Relaxed structures from a DFT study of an adlayer of CO on Al-terminated θ-CuAl2(001)

They can include metastable forms and reference structures, such as a clean host or a free molecule. Learned potentials proposed many of the starting structures, and made any amorphous part.

A slab (Al64CCu24O), relaxed in rev-vdW-DF2 with the first 48 atoms held:
90
Lattice="12.0884 0 0 0 12.0884 0 0 0 25" pbc="T T F"
Al 3.979 0.957 6
Al 10.023 0.957 6
Al 0.957 2.065 6
Al 7.001 2.065 6
Al 5.088 3.979 6
Al 11.132 3.979 6
Al 2.065 5.088 6
Al 8.11 5.088 6
Al 3.979 7.001 6
Al 10.023 7.001 6
Al 0.957 8.11 6
Al 7.001 8.11 6
Al 5.088 10.023 6
Al 11.132 10.023 6
Al 2.065 11.132 6
Al 8.11 11.132 6
Cu 0 0 7.218
Cu 6.044 0 7.218
Cu 3.022 3.022 7.218
Cu 9.066 3.022 7.218
Cu 0 6.044 7.218
Cu 6.044 6.044 7.218
Cu 3.022 9.066 7.218
Cu 9.066 9.066 7.218
Al 2.065 0.957 8.435
Al 8.11 0.957 8.435
Al 5.088 2.065 8.435
Al 11.132 2.065 8.435
Al 0.957 3.979 8.435
Al 7.001 3.979 8.435
Al 3.979 5.088 8.435
Al 10.023 5.088 8.435
Al 2.065 7.001 8.435
Al 8.11 7.001 8.435
Al 5.088 8.11 8.435
Al 11.132 8.11 8.435
Al 0.957 10.023 8.435
Al 7.001 10.023 8.435
Al 3.979 11.132 8.435
Al 10.023 11.132 8.435
Cu 0 0 9.653
Cu 6.044 0 9.653
Cu 3.022 3.022 9.653
Cu 9.066 3.022 9.653
Cu 0 6.044 9.653
Cu 6.044 6.044 9.653
Cu 3.022 9.066 9.653
Cu 9.066 9.066 9.653
Al 3.967 0.948 10.807
Al 0.926 2.073 10.795
Al 7.003 2.059 10.791
Al 5.096 3.96 10.817
Al 11.126 3.959 10.799
Al 8.128 5.12 10.798
Al 3.955 6.982 10.81
Al 10.02 7.004 10.818
Al 0.934 8.122 10.812
Al 6.994 8.126 10.826
Al 5.097 10.019 10.82
Al 11.125 10.029 10.811
Al 2.073 11.152 10.809
Al 8.141 11.179 10.831
Al 10.036 0.963 10.897
Al 2.048 5.083 10.858
Cu 0.008 0.011 12.089
Cu 6.066 0.013 12.14
Cu 2.961 3.04 12.141
Cu 9.046 3.046 12.095
Cu 6.047 6.047 12.123
Cu 12.087 6.029 12.137
Cu 3.01 9.078 12.115
Cu 9.059 9.109 12.15
Al 2.075 0.929 13.105
Al 5.036 2.109 13.1
Al 0.712 3.778 13.064
Al 6.953 3.973 13.085
Al 3.941 5.132 13.101
Al 10.007 5.097 13.117
Al 2.091 6.99 13.106
Al 8.159 6.967 13.099
Al 5.081 8.121 13.111
Al 11.165 8.145 13.105
Al 0.921 10.019 13.104
Al 6.921 9.971 13.088
Al 3.945 11.168 13.1
Al 10.061 11.133 13.178
Al 7.763 1.288 13.364
Al 10.959 1.858 13.452
C 9.595 0.642 14.296
O 8.485 0.914 15.003

A slab (Al64CCu24O), relaxed in rev-vdW-DF2 with the first 48 atoms held:
90
Lattice="12.0884 0 0 0 12.0884 0 0 0 25" pbc="T T F"
Al 3.979 0.957 6
Al 10.023 0.957 6
Al 0.957 2.065 6
Al 7.001 2.065 6
Al 5.088 3.979 6
Al 11.132 3.979 6
Al 2.065 5.088 6
Al 8.11 5.088 6
Al 3.979 7.001 6
Al 10.023 7.001 6
Al 0.957 8.11 6
Al 7.001 8.11 6
Al 5.088 10.023 6
Al 11.132 10.023 6
Al 2.065 11.132 6
Al 8.11 11.132 6
Cu 0 0 7.218
Cu 6.044 0 7.218
Cu 3.022 3.022 7.218
Cu 9.066 3.022 7.218
Cu 0 6.044 7.218
Cu 6.044 6.044 7.218
Cu 3.022 9.066 7.218
Cu 9.066 9.066 7.218
Al 2.065 0.957 8.435
Al 8.11 0.957 8.435
Al 5.088 2.065 8.435
Al 11.132 2.065 8.435
Al 0.957 3.979 8.435
Al 7.001 3.979 8.435
Al 3.979 5.088 8.435
Al 10.023 5.088 8.435
Al 2.065 7.001 8.435
Al 8.11 7.001 8.435
Al 5.088 8.11 8.435
Al 11.132 8.11 8.435
Al 0.957 10.023 8.435
Al 7.001 10.023 8.435
Al 3.979 11.132 8.435
Al 10.023 11.132 8.435
Cu 0 0 9.653
Cu 6.044 0 9.653
Cu 3.022 3.022 9.653
Cu 9.066 3.022 9.653
Cu 0 6.044 9.653
Cu 6.044 6.044 9.653
Cu 3.022 9.066 9.653
Cu 9.066 9.066 9.653
Al 3.98 0.943 10.819
Al 10.032 0.956 10.793
Al 0.934 2.095 10.811
Al 5.114 3.968 10.818
Al 2.085 5.12 10.812
Al 8.11 5.095 10.81
Al 10.009 6.989 10.823
Al 0.957 8.127 10.791
Al 6.986 8.113 10.799
Al 5.109 10.026 10.775
Al 2.076 11.132 10.822
Al 8.118 11.15 10.785
Al 7.022 2.057 10.863
Al 11.103 4.003 10.871
Al 4.002 7.021 10.856
Al 11.139 10.013 10.87
Cu 9.044 9.057 11.947
Cu 3.026 3.032 12.119
Cu 3.078 9.066 12.133
Cu 9.066 3.002 12.188
Cu 6.079 6.099 12.174
Cu 12.044 6.085 12.163
Cu 6.114 12.071 12.164
Cu 12.081 12.057 12.161
Al 5.255 8.328 13.046
Al 8.367 0.743 13.058
Al 2.112 0.92 13.086
Al 5.113 2.086 13.112
Al 11.205 2.099 13.116
Al 0.94 3.987 13.113
Al 6.952 3.956 13.121
Al 3.935 5.147 13.093
Al 9.84 5.232 13.086
Al 2.065 7.001 13.125
Al 0.978 9.921 13.073
Al 3.987 11.164 13.116
Al 11.101 8.163 13.302
Al 8.027 7.138 13.413
Al 7.159 10.171 13.445
Al 10.149 10.882 13.418
C 8.682 8.975 13.93
O 10.017 9.261 14.493

A slab (Al64CCu24O), relaxed in rev-vdW-DF2 with the first 48 atoms held:
90
Lattice="12.0884 0 0 0 12.0884 0 0 0 25" pbc="T T F"
Al 3.979 0.957 6
Al 10.023 0.957 6
Al 0.957 2.065 6
Al 7.001 2.065 6
Al 5.088 3.979 6
Al 11.132 3.979 6
Al 2.065 5.088 6
Al 8.11 5.088 6
Al 3.979 7.001 6
Al 10.023 7.001 6
Al 0.957 8.11 6
Al 7.001 8.11 6
Al 5.088 10.023 6
Al 11.132 10.023 6
Al 2.065 11.132 6
Al 8.11 11.132 6
Cu 0 0 7.218
Cu 6.044 0 7.218
Cu 3.022 3.022 7.218
Cu 9.066 3.022 7.218
Cu 0 6.044 7.218
Cu 6.044 6.044 7.218
Cu 3.022 9.066 7.218
Cu 9.066 9.066 7.218
Al 2.065 0.957 8.435
Al 8.11 0.957 8.435
Al 5.088 2.065 8.435
Al 11.132 2.065 8.435
Al 0.957 3.979 8.435
Al 7.001 3.979 8.435
Al 3.979 5.088 8.435
Al 10.023 5.088 8.435
Al 2.065 7.001 8.435
Al 8.11 7.001 8.435
Al 5.088 8.11 8.435
Al 11.132 8.11 8.435
Al 0.957 10.023 8.435
Al 7.001 10.023 8.435
Al 3.979 11.132 8.435
Al 10.023 11.132 8.435
Cu 0 0 9.653
Cu 6.044 0 9.653
Cu 3.022 3.022 9.653
Cu 9.066 3.022 9.653
Cu 0 6.044 9.653
Cu 6.044 6.044 9.653
Cu 3.022 9.066 9.653
Cu 9.066 9.066 9.653
Al 3.959 0.93 10.816
Al 10.011 0.938 10.802
Al 0.934 2.078 10.809
Al 6.992 2.074 10.826
Al 5.099 3.967 10.814
Al 11.138 3.97 10.809
Al 2.077 5.093 10.829
Al 8.135 5.107 10.816
Al 3.974 6.989 10.83
Al 10.037 7.008 10.796
Al 0.919 8.147 10.849
Al 6.989 8.132 10.81
Al 5.096 10.016 10.809
Al 2.057 11.117 10.796
Al 8.129 11.144 10.8
Al 11.126 10.03 10.963
Cu 6.055 0.007 12.129
Cu 12.075 0.008 12.097
Cu 3.008 3.001 12.126
Cu 9.059 3.011 12.129
Cu 0.028 6.043 12.129
Cu 6.066 6.059 12.127
Cu 3.023 9.038 12.129
Cu 9.059 9.079 12.096
Al 8.223 0.843 13.064
Al 2.086 0.901 13.09
Al 11.119 2.037 13.136
Al 5.112 2.103 13.096
Al 0.89 3.902 13.095
Al 6.963 3.954 13.097
Al 3.993 5.073 13.124
Al 10.018 5.086 13.113
Al 2.147 6.918 13.104
Al 8.166 6.98 13.09
Al 5.166 8.178 13.095
Al 7.032 10.037 13.136
Al 3.98 11.136 13.112
Al 10.992 7.895 13.247
Al 1.175 10.167 13.25
Al 10.072 11.083 13.398
C 11.674 9.483 14.261
O 10.845 10.311 14.885

A slab (Al64CCu24O), relaxed in rev-vdW-DF2 with the first 48 atoms held:
90
Lattice="12.0884 0 0 0 12.0884 0 0 0 25" pbc="T T F"
Al 3.979 0.957 6
Al 10.023 0.957 6
Al 0.957 2.065 6
Al 7.001 2.065 6
Al 5.088 3.979 6
Al 11.132 3.979 6
Al 2.065 5.088 6
Al 8.11 5.088 6
Al 3.979 7.001 6
Al 10.023 7.001 6
Al 0.957 8.11 6
Al 7.001 8.11 6
Al 5.088 10.023 6
Al 11.132 10.023 6
Al 2.065 11.132 6
Al 8.11 11.132 6
Cu 0 0 7.218
Cu 6.044 0 7.218
Cu 3.022 3.022 7.218
Cu 9.066 3.022 7.218
Cu 0 6.044 7.218
Cu 6.044 6.044 7.218
Cu 3.022 9.066 7.218
Cu 9.066 9.066 7.218
Al 2.065 0.957 8.435
Al 8.11 0.957 8.435
Al 5.088 2.065 8.435
Al 11.132 2.065 8.435
Al 0.957 3.979 8.435
Al 7.001 3.979 8.435
Al 3.979 5.088 8.435
Al 10.023 5.088 8.435
Al 2.065 7.001 8.435
Al 8.11 7.001 8.435
Al 5.088 8.11 8.435
Al 11.132 8.11 8.435
Al 0.957 10.023 8.435
Al 7.001 10.023 8.435
Al 3.979 11.132 8.435
Al 10.023 11.132 8.435
Cu 0 0 9.653
Cu 6.044 0 9.653
Cu 3.022 3.022 9.653
Cu 9.066 3.022 9.653
Cu 0 6.044 9.653
Cu 6.044 6.044 9.653
Cu 3.022 9.066 9.653
Cu 9.066 9.066 9.653
Al 3.965 0.941 10.814
Al 9.998 0.932 10.799
Al 0.943 2.073 10.819
Al 6.984 2.084 10.799
Al 5.091 3.975 10.816
Al 11.139 3.965 10.819
Al 2.08 5.102 10.818
Al 8.115 5.103 10.819
Al 3.978 7 10.836
Al 10.008 6.987 10.814
Al 0.953 8.113 10.816
Al 6.99 8.126 10.806
Al 5.103 10.013 10.806
Al 11.15 10.006 10.799
Al 2.081 11.137 10.819
Al 8.101 11.123 10.87
Cu 3.015 3.02 12.123
Cu 9.059 3.027 12.127
Cu 12.087 6.038 12.123
Cu 6.04 6.057 12.132
Cu 3.035 9.062 12.132
Cu 9.062 9.071 12.119
Cu 0.004 12.081 12.127
Cu 6.049 12.085 12.119
Al 2.11 0.915 13.095
Al 8.128 0.958 13.087
Al 5.104 2.087 13.102
Al 11.139 2.073 13.111
Al 0.906 3.928 13.094
Al 6.952 3.947 13.093
Al 3.947 5.113 13.109
Al 9.982 5.132 13.095
Al 2.092 6.968 13.109
Al 8.129 6.991 13.107
Al 11.153 8.126 13.102
Al 5.197 8.219 13.077
Al 0.924 9.974 13.093
Al 3.969 11.151 13.108
Al 10.024 11.15 13.086
Al 7.065 10.087 13.27
C 8.03 11.048 14.801
O 8.201 11.216 15.952

A slab (Al64C4Cu24O4), relaxed in rev-vdW-DF2 with the first 48 atoms held:
96
Lattice="12.0884 0 0 0 12.0884 0 0 0 25" pbc="T T F"
Al 3.979 0.957 6
Al 10.023 0.957 6
Al 0.957 2.065 6
Al 7.001 2.065 6
Al 5.088 3.979 6
Al 11.132 3.979 6
Al 2.065 5.088 6
Al 8.11 5.088 6
Al 3.979 7.001 6
Al 10.023 7.001 6
Al 0.957 8.11 6
Al 7.001 8.11 6
Al 5.088 10.023 6
Al 11.132 10.023 6
Al 2.065 11.132 6
Al 8.11 11.132 6
Cu 0 0 7.218
Cu 6.044 0 7.218
Cu 3.022 3.022 7.218
Cu 9.066 3.022 7.218
Cu 0 6.044 7.218
Cu 6.044 6.044 7.218
Cu 3.022 9.066 7.218
Cu 9.066 9.066 7.218
Al 2.065 0.957 8.435
Al 8.11 0.957 8.435
Al 5.088 2.065 8.435
Al 11.132 2.065 8.435
Al 0.957 3.979 8.435
Al 7.001 3.979 8.435
Al 3.979 5.088 8.435
Al 10.023 5.088 8.435
Al 2.065 7.001 8.435
Al 8.11 7.001 8.435
Al 5.088 8.11 8.435
Al 11.132 8.11 8.435
Al 0.957 10.023 8.435
Al 7.001 10.023 8.435
Al 3.979 11.132 8.435
Al 10.023 11.132 8.435
Cu 0 0 9.653
Cu 6.044 0 9.653
Cu 3.022 3.022 9.653
Cu 9.066 3.022 9.653
Cu 0 6.044 9.653
Cu 6.044 6.044 9.653
Cu 3.022 9.066 9.653
Cu 9.066 9.066 9.653
Al 9.973 6.947 10.731
Al 10.004 0.901 10.806
Al 4.021 0.973 10.821
Al 7.001 2.039 10.789
Al 5.062 3.974 10.779
Al 11.131 4.013 10.83
Al 0.997 8.117 10.83
Al 7.04 8.082 10.798
Al 5.147 10.021 10.812
Al 11.138 10.052 10.803
Al 2.079 11.165 10.802
Al 0.974 2.094 10.888
Al 8.051 5.018 10.9
Al 2.021 5.064 10.851
Al 3.929 6.983 10.907
Al 8.088 11.063 10.864
Cu 9.083 3.015 11.988
Cu 6.038 6.044 11.985
Cu 3.085 9.124 11.996
Cu 0.052 0.04 12.18
Cu 3.082 3.055 12.236
Cu 0.014 6.158 12.246
Cu 9.118 9.015 12.235
Cu 6.111 0.014 12.253
C 10.254 7.221 12.721
Al 2.357 0.831 13.053
Al 5.434 2.388 13.058
Al 0.825 3.935 13.139
Al 6.835 9.734 13.092
Al 9.894 11.246 13.064
Al 11.576 8.608 13.176
Al 2.203 7.018 13.331
Al 8.083 1.045 13.438
Al 11.114 1.955 13.393
Al 4.049 5.048 13.382
Al 7.777 7.063 13.446
Al 10.212 4.758 13.454
Al 4.239 10.993 13.478
Al 1.298 10.376 13.571
O 9.494 6.439 13.74
Al 4.902 7.991 13.788
C 9.277 2.547 13.946
Al 7.287 4.105 13.863
C 5.621 6.135 13.944
C 3.029 9.507 13.988
O 9.008 3.869 14.611
O 6.946 5.803 14.588
O 3.2 8.179 14.586

A slab (Al64C4Cu24O4), relaxed in rev-vdW-DF2 with the first 48 atoms held:
96
Lattice="12.0884 0 0 0 12.0884 0 0 0 25" pbc="T T F"
Al 3.979 0.957 6
Al 10.023 0.957 6
Al 0.957 2.065 6
Al 7.001 2.065 6
Al 5.088 3.979 6
Al 11.132 3.979 6
Al 2.065 5.088 6
Al 8.11 5.088 6
Al 3.979 7.001 6
Al 10.023 7.001 6
Al 0.957 8.11 6
Al 7.001 8.11 6
Al 5.088 10.023 6
Al 11.132 10.023 6
Al 2.065 11.132 6
Al 8.11 11.132 6
Cu 0 0 7.218
Cu 6.044 0 7.218
Cu 3.022 3.022 7.218
Cu 9.066 3.022 7.218
Cu 0 6.044 7.218
Cu 6.044 6.044 7.218
Cu 3.022 9.066 7.218
Cu 9.066 9.066 7.218
Al 2.065 0.957 8.435
Al 8.11 0.957 8.435
Al 5.088 2.065 8.435
Al 11.132 2.065 8.435
Al 0.957 3.979 8.435
Al 7.001 3.979 8.435
Al 3.979 5.088 8.435
Al 10.023 5.088 8.435
Al 2.065 7.001 8.435
Al 8.11 7.001 8.435
Al 5.088 8.11 8.435
Al 11.132 8.11 8.435
Al 0.957 10.023 8.435
Al 7.001 10.023 8.435
Al 3.979 11.132 8.435
Al 10.023 11.132 8.435
Cu 0 0 9.653
Cu 6.044 0 9.653
Cu 3.022 3.022 9.653
Cu 9.066 3.022 9.653
Cu 0 6.044 9.653
Cu 6.044 6.044 9.653
Cu 3.022 9.066 9.653
Cu 9.066 9.066 9.653
Al 5.107 3.935 10.736
Al 10.042 0.941 10.834
Al 7.045 2.016 10.767
Al 11.126 4.032 10.84
Al 9.96 6.95 10.755
Al 3.916 6.963 10.757
Al 7.056 8.036 10.836
Al 0.997 8.12 10.831
Al 5.154 9.963 10.799
Al 11.155 10.065 10.813
Al 2.066 11.117 10.811
Al 3.979 0.955 10.907
Al 0.975 2.141 10.913
Al 8.032 5.042 10.935
Al 1.99 5.052 10.853
Al 8.127 11.08 10.857
Cu 9.084 3.033 11.983
Cu 5.939 5.971 12.007
Cu 3.123 3.076 12.102
Cu 3.091 9.03 12.14
Cu 0.059 0.154 12.195
Cu 12.025 6.173 12.206
Cu 9.144 9.036 12.206
Cu 6.132 12.073 12.213
C 10.252 7.27 12.764
Al 5.477 2.34 12.998
Al 2.219 6.817 13.012
Al 6.852 9.753 13.076
Al 3.994 11.172 13.081
Al 9.942 11.261 13.078
Al 11.591 8.65 13.201
Al 2.167 1.031 13.384
Al 8.097 1.034 13.413
Al 11.104 2.063 13.402
Al 0.796 4.144 13.359
Al 7.747 7.091 13.434
Al 4.893 7.919 13.442
Al 1.354 10.427 13.388
Al 10.148 4.784 13.477
Al 7.183 4.17 13.821
O 9.467 6.484 13.762
C 9.233 2.574 13.942
Al 3.861 4.928 13.873
C 5.499 6.081 13.97
C 2.534 3.402 14.108
O 8.895 3.885 14.581
O 6.872 5.861 14.579
O 2.496 2.195 14.745

A slab (Al64C4Cu24O4), relaxed in rev-vdW-DF2 with the first 48 atoms held:
96
Lattice="12.0884 0 0 0 12.0884 0 0 0 25" pbc="T T F"
Al 3.979 0.957 6
Al 10.023 0.957 6
Al 0.957 2.065 6
Al 7.001 2.065 6
Al 5.088 3.979 6
Al 11.132 3.979 6
Al 2.065 5.088 6
Al 8.11 5.088 6
Al 3.979 7.001 6
Al 10.023 7.001 6
Al 0.957 8.11 6
Al 7.001 8.11 6
Al 5.088 10.023 6
Al 11.132 10.023 6
Al 2.065 11.132 6
Al 8.11 11.132 6
Cu 0 0 7.218
Cu 6.044 0 7.218
Cu 3.022 3.022 7.218
Cu 9.066 3.022 7.218
Cu 0 6.044 7.218
Cu 6.044 6.044 7.218
Cu 3.022 9.066 7.218
Cu 9.066 9.066 7.218
Al 2.065 0.957 8.435
Al 8.11 0.957 8.435
Al 5.088 2.065 8.435
Al 11.132 2.065 8.435
Al 0.957 3.979 8.435
Al 7.001 3.979 8.435
Al 3.979 5.088 8.435
Al 10.023 5.088 8.435
Al 2.065 7.001 8.435
Al 8.11 7.001 8.435
Al 5.088 8.11 8.435
Al 11.132 8.11 8.435
Al 0.957 10.023 8.435
Al 7.001 10.023 8.435
Al 3.979 11.132 8.435
Al 10.023 11.132 8.435
Cu 0 0 9.653
Cu 6.044 0 9.653
Cu 3.022 3.022 9.653
Cu 9.066 3.022 9.653
Cu 0 6.044 9.653
Cu 6.044 6.044 9.653
Cu 3.022 9.066 9.653
Cu 9.066 9.066 9.653
Al 10.039 0.935 10.825
Al 6.988 2.036 10.814
Al 5.08 3.942 10.828
Al 11.093 4.036 10.81
Al 2.025 5.101 10.79
Al 3.936 6.986 10.778
Al 9.959 6.959 10.759
Al 0.985 8.149 10.814
Al 7.057 8.053 10.835
Al 5.155 9.975 10.801
Al 11.143 10.088 10.815
Al 2.07 11.132 10.814
Al 3.998 0.992 10.881
Al 0.954 2.136 10.855
Al 8.034 5.028 10.942
Al 8.121 11.093 10.855
Cu 9.063 3.007 11.983
Cu 5.963 6.004 12.002
Cu 3.028 3.17 12.107
Cu 3.098 9.044 12.148
Cu 6.127 0.022 12.225
Cu 0.077 0.147 12.179
Cu 12.025 6.207 12.185
Cu 9.156 9.053 12.209
C 10.284 7.305 12.768
Al 2.226 6.764 13.017
Al 0.758 4.029 13.078
Al 6.884 9.79 13.084
Al 4.008 11.186 13.073
Al 9.936 11.284 13.072
Al 11.631 8.692 13.188
Al 5.399 2.195 13.312
Al 2.215 1.138 13.418
Al 11.122 2.004 13.433
Al 10.143 4.807 13.416
Al 7.791 7.093 13.416
Al 4.948 7.964 13.431
Al 1.399 10.492 13.423
Al 8.091 1.055 13.454
Al 7.203 4.132 13.844
O 9.511 6.511 13.77
C 9.269 2.581 13.945
Al 3.922 5.01 13.962
C 5.554 6.122 13.973
C 3.544 2.546 14.077
O 8.954 3.906 14.569
O 6.923 5.87 14.557
O 3.455 3.582 14.971

A slab (Al64C4Cu24O4), relaxed in rev-vdW-DF2 with the first 48 atoms held:
96
Lattice="12.0884 0 0 0 12.0884 0 0 0 25" pbc="T T F"
Al 3.979 0.957 6
Al 10.023 0.957 6
Al 0.957 2.065 6
Al 7.001 2.065 6
Al 5.088 3.979 6
Al 11.132 3.979 6
Al 2.065 5.088 6
Al 8.11 5.088 6
Al 3.979 7.001 6
Al 10.023 7.001 6
Al 0.957 8.11 6
Al 7.001 8.11 6
Al 5.088 10.023 6
Al 11.132 10.023 6
Al 2.065 11.132 6
Al 8.11 11.132 6
Cu 0 0 7.218
Cu 6.044 0 7.218
Cu 3.022 3.022 7.218
Cu 9.066 3.022 7.218
Cu 0 6.044 7.218
Cu 6.044 6.044 7.218
Cu 3.022 9.066 7.218
Cu 9.066 9.066 7.218
Al 2.065 0.957 8.435
Al 8.11 0.957 8.435
Al 5.088 2.065 8.435
Al 11.132 2.065 8.435
Al 0.957 3.979 8.435
Al 7.001 3.979 8.435
Al 3.979 5.088 8.435
Al 10.023 5.088 8.435
Al 2.065 7.001 8.435
Al 8.11 7.001 8.435
Al 5.088 8.11 8.435
Al 11.132 8.11 8.435
Al 0.957 10.023 8.435
Al 7.001 10.023 8.435
Al 3.979 11.132 8.435
Al 10.023 11.132 8.435
Cu 0 0 9.653
Cu 6.044 0 9.653
Cu 3.022 3.022 9.653
Cu 9.066 3.022 9.653
Cu 0 6.044 9.653
Cu 6.044 6.044 9.653
Cu 3.022 9.066 9.653
Cu 9.066 9.066 9.653
Al 0.943 2.072 10.775
Al 6.988 2.072 10.776
Al 5.066 3.97 10.801
Al 11.109 3.971 10.801
Al 2.085 5.154 10.836
Al 8.13 5.154 10.837
Al 0.944 8.115 10.776
Al 6.987 8.116 10.776
Al 5.065 10.015 10.802
Al 11.11 10.014 10.801
Al 2.086 11.198 10.836
Al 8.13 11.198 10.835
Al 3.987 0.984 10.905
Al 10.031 0.984 10.905
Al 3.986 7.027 10.904
Al 10.03 7.027 10.905
Cu 0.015 0.02 12.099
Cu 6.059 0.02 12.099
Cu 2.936 3.094 12.132
Cu 8.98 3.094 12.132
Cu 0.015 6.063 12.099
Cu 6.059 6.063 12.099
Cu 2.936 9.138 12.133
Cu 8.98 9.138 12.132
Al 0.709 3.898 13.057
Al 6.751 3.898 13.057
Al 0.707 9.942 13.057
Al 6.753 9.942 13.057
Al 4.014 5.06 13.179
Al 10.064 5.053 13.184
Al 4.017 11.102 13.182
Al 10.057 11.106 13.178
Al 1.605 1.331 13.385
Al 7.645 1.333 13.387
Al 4.84 1.926 13.448
Al 10.885 1.927 13.448
Al 1.602 7.376 13.387
Al 7.65 7.374 13.384
Al 4.842 7.97 13.447
Al 10.884 7.968 13.447
C 3.529 0.64 14.261
C 9.571 0.643 14.26
C 3.529 6.686 14.26
C 9.576 6.681 14.261
O 2.407 0.863 14.952
O 8.451 0.867 14.953
O 2.408 6.912 14.952
O 8.453 6.905 14.95

A slab (Al64C8Cu24O8), relaxed in rev-vdW-DF2 with the first 48 atoms held:
104
Lattice="12.0884 0 0 0 12.0884 0 0 0 25" pbc="T T F"
Al 3.979 0.957 6
Al 10.023 0.957 6
Al 0.957 2.065 6
Al 7.001 2.065 6
Al 5.088 3.979 6
Al 11.132 3.979 6
Al 2.065 5.088 6
Al 8.11 5.088 6
Al 3.979 7.001 6
Al 10.023 7.001 6
Al 0.957 8.11 6
Al 7.001 8.11 6
Al 5.088 10.023 6
Al 11.132 10.023 6
Al 2.065 11.132 6
Al 8.11 11.132 6
Cu 0 0 7.218
Cu 6.044 0 7.218
Cu 3.022 3.022 7.218
Cu 9.066 3.022 7.218
Cu 0 6.044 7.218
Cu 6.044 6.044 7.218
Cu 3.022 9.066 7.218
Cu 9.066 9.066 7.218
Al 2.065 0.957 8.435
Al 8.11 0.957 8.435
Al 5.088 2.065 8.435
Al 11.132 2.065 8.435
Al 0.957 3.979 8.435
Al 7.001 3.979 8.435
Al 3.979 5.088 8.435
Al 10.023 5.088 8.435
Al 2.065 7.001 8.435
Al 8.11 7.001 8.435
Al 5.088 8.11 8.435
Al 11.132 8.11 8.435
Al 0.957 10.023 8.435
Al 7.001 10.023 8.435
Al 3.979 11.132 8.435
Al 10.023 11.132 8.435
Cu 0 0 9.653
Cu 6.044 0 9.653
Cu 3.022 3.022 9.653
Cu 9.066 3.022 9.653
Cu 0 6.044 9.653
Cu 6.044 6.044 9.653
Cu 3.022 9.066 9.653
Cu 9.066 9.066 9.653
Al 9.992 0.891 10.745
Al 11.162 3.914 10.745
Al 9.992 6.935 10.745
Al 11.163 9.957 10.745
Al 7.024 2.034 10.841
Al 2.043 5.057 10.841
Al 7.023 8.079 10.841
Al 2.043 11.101 10.841
Al 3.982 0.985 10.856
Al 1.003 1.997 10.9
Al 5.085 4.007 10.856
Al 8.062 5.018 10.9
Al 3.982 7.03 10.856
Al 1.004 8.041 10.899
Al 5.085 10.051 10.856
Al 8.063 11.063 10.901
Cu 6.067 0.022 12.129
Cu 9.142 2.939 12.083
Cu 2.999 3.044 12.129
Cu 12.012 5.963 12.083
Cu 6.066 6.066 12.128
Cu 9.142 8.983 12.083
Cu 3 9.089 12.129
Cu 12.012 12.007 12.083
Al 10.542 1.381 13.46
Al 4.62 1.606 13.485
Al 7.515 1.574 13.543
Al 10.612 4.403 13.458
Al 1.552 4.595 13.543
Al 4.447 4.628 13.484
Al 10.542 7.425 13.459
Al 4.619 7.649 13.485
Al 7.514 7.617 13.543
Al 10.612 10.448 13.458
Al 1.551 10.641 13.543
Al 4.447 10.673 13.484
Al 1.725 1.334 13.574
Al 7.341 4.356 13.573
Al 1.726 7.378 13.573
Al 7.342 10.4 13.573
C 0.079 2.245 14.219
C 6.068 2.735 14.156
C 8.988 5.268 14.218
C 2.998 5.756 14.156
C 0.079 8.29 14.218
C 6.068 8.777 14.157
C 8.987 11.313 14.218
C 2.998 11.801 14.156
O 8.994 0.622 14.305
O 0.071 3.643 14.303
O 8.995 6.665 14.303
O 0.072 9.687 14.303
O 3.244 1.055 14.67
O 5.822 4.077 14.669
O 3.244 7.098 14.67
O 5.822 10.12 14.668

A slab (Al64C8Cu24O8), relaxed in rev-vdW-DF2 with the first 48 atoms held:
104
Lattice="12.0884 0 0 0 12.0884 0 0 0 25" pbc="T T F"
Al 3.979 0.957 6
Al 10.023 0.957 6
Al 0.957 2.065 6
Al 7.001 2.065 6
Al 5.088 3.979 6
Al 11.132 3.979 6
Al 2.065 5.088 6
Al 8.11 5.088 6
Al 3.979 7.001 6
Al 10.023 7.001 6
Al 0.957 8.11 6
Al 7.001 8.11 6
Al 5.088 10.023 6
Al 11.132 10.023 6
Al 2.065 11.132 6
Al 8.11 11.132 6
Cu 0 0 7.218
Cu 6.044 0 7.218
Cu 3.022 3.022 7.218
Cu 9.066 3.022 7.218
Cu 0 6.044 7.218
Cu 6.044 6.044 7.218
Cu 3.022 9.066 7.218
Cu 9.066 9.066 7.218
Al 2.065 0.957 8.435
Al 8.11 0.957 8.435
Al 5.088 2.065 8.435
Al 11.132 2.065 8.435
Al 0.957 3.979 8.435
Al 7.001 3.979 8.435
Al 3.979 5.088 8.435
Al 10.023 5.088 8.435
Al 2.065 7.001 8.435
Al 8.11 7.001 8.435
Al 5.088 8.11 8.435
Al 11.132 8.11 8.435
Al 0.957 10.023 8.435
Al 7.001 10.023 8.435
Al 3.979 11.132 8.435
Al 10.023 11.132 8.435
Cu 0 0 9.653
Cu 6.044 0 9.653
Cu 3.022 3.022 9.653
Cu 9.066 3.022 9.653
Cu 0 6.044 9.653
Cu 6.044 6.044 9.653
Cu 3.022 9.066 9.653
Cu 9.066 9.066 9.653
Al 9.991 6.942 10.739
Al 9.994 0.922 10.755
Al 3.977 0.963 10.786
Al 0.958 2.04 10.822
Al 6.995 2.038 10.825
Al 11.122 3.947 10.775
Al 7.024 8.073 10.829
Al 5.098 10.042 10.824
Al 11.167 9.965 10.758
Al 2.032 11.117 10.819
Al 5.06 4.009 10.868
Al 8.048 5.033 10.897
Al 2.037 5.063 10.884
Al 3.979 7.037 10.874
Al 1.015 8.052 10.913
Al 8.102 11.063 10.866
Cu 9.071 2.954 12.077
Cu 11.986 5.963 12.087
Cu 6.036 6.076 12.136
Cu 9.137 8.988 12.086
Cu 6.137 12.049 12.084
Cu 11.974 12.052 12.091
Cu 2.954 3.016 12.174
Cu 3.028 9.131 12.164
Al 4.631 1.54 13.35
Al 7.498 1.546 13.534
Al 10.518 1.461 13.491
Al 10.567 4.393 13.495
Al 4.389 4.628 13.468
Al 10.493 7.42 13.463
Al 7.497 7.629 13.526
Al 4.642 7.667 13.52
Al 1.47 10.542 13.469
Al 10.598 10.462 13.464
Al 4.625 10.569 13.508
Al 1.443 1.557 13.556
Al 7.282 4.314 13.559
Al 1.475 4.611 13.624
Al 1.719 7.377 13.568
Al 7.376 10.405 13.611
C 6.016 2.661 14.145
C 2.43 0.001 14.22
O 3.811 0.022 14.246
C 8.916 5.244 14.209
C 2.954 5.764 14.163
C 0.045 8.234 14.24
C 6.087 8.816 14.168
C 9.006 11.343 14.237
O 8.991 0.648 14.331
C 11.984 2.506 14.277
O 8.939 6.643 14.283
O 0.036 9.644 14.292
O 12.048 3.895 14.547
O 5.75 4.008 14.627
O 3.245 7.106 14.665
O 5.897 10.142 14.801
